Computed properties of Sr5Ca3Ni2S12 (R32)

This crystal was built from Ca4NiO6 (R-3c; itself a constructed crystal) by replacing O by S, then replacing 62.5% of the Ca by Sr in an ordered pattern.

How was it computed?
We optimised the atoms and lattice with plane-wave HSE06 in VASP, keeping the symmetry. For comparison we relaxed it with r2SCAN (VASP) and the machine-learned potential PET-OMat-S.

Computing times, on virtual CPUs of a shared Intel Xeon server
Method | k-points | One run
HSE06 (VASP) | 2×2×2 | not given
r2SCAN (VASP) | 3×3×3 | not given
rSCAN (Quantum ESPRESSO) | 3×3×3 | 7.2 min on 12 CPUs
B1WC (VASP) | 2×2×2 | not given
PET-OMat-S | n/a | under 1 s on 1 CPU
One run is the wall time to compute the 22-atom cell from scratch, at fixed geometry with those k-points, plus any analysis of its bands, orbitals and charges, which differs between methods. Semilocal runs correct the energies, forces and stresses of HSE06 (VASP) for a coarse k-mesh, and a single run's time leaves them out.

The properties listed below are for a state with no moment on Ni. The formation energy's elemental references include the S8 molecule. The HSE06 k-mesh is coarse, which can put its gap about 0.05 eV off.

Where are the atoms?
data_Sr5Ca3Ni2S12
_symmetry_space_group_name_H-M 'R32'
_symmetry_Int_Tables_number 155
_cell_length_a 11.141
_cell_length_b 11.141
_cell_length_c 14.139
_cell_angle_alpha 90
_cell_angle_beta 90
_cell_angle_gamma 120
loop_
_atom_site_label
_atom_site_fract_x
_atom_site_fract_y
_atom_site_fract_z
S1 0.0523 0.1957 0.1504
S2 0.188 0.1473 0.3405
Sr1 0 0 0
Sr2 0 0 0.5
Sr3 0 0.3961 0
Ca1 0 0.5852 0.5
Ni1 0 0 0.246

What does the calculation predict?
Band gap (eV): HSE06 gives 1.11, r2SCAN gives 0.50
Formation energy (eV/atom): HSE06 gives −1.583, r2SCAN gives −1.715, PET-OMat-S gives −1.479
Volume per atom (Å³): HSE06 gives 23.03, r2SCAN gives 22.94, PET-OMat-S gives 23.16
Bulk modulus (GPa): PET-OMat-S gives 39
Harmonic-mean electron mass (m_e): HSE06 gives 0.477, r2SCAN gives 0.510

In HSE06 the valence edge is mainly S p; the conduction edge is mainly Ni d and S p.

What is known of its stability?
At 0 K, PET-OMat-S finds no imaginary vibration at the zone centre. Its HSE06 energy of mixing from Ca4NiS6 and Sr4NiS6 in the R-3c structure is +19 meV/atom.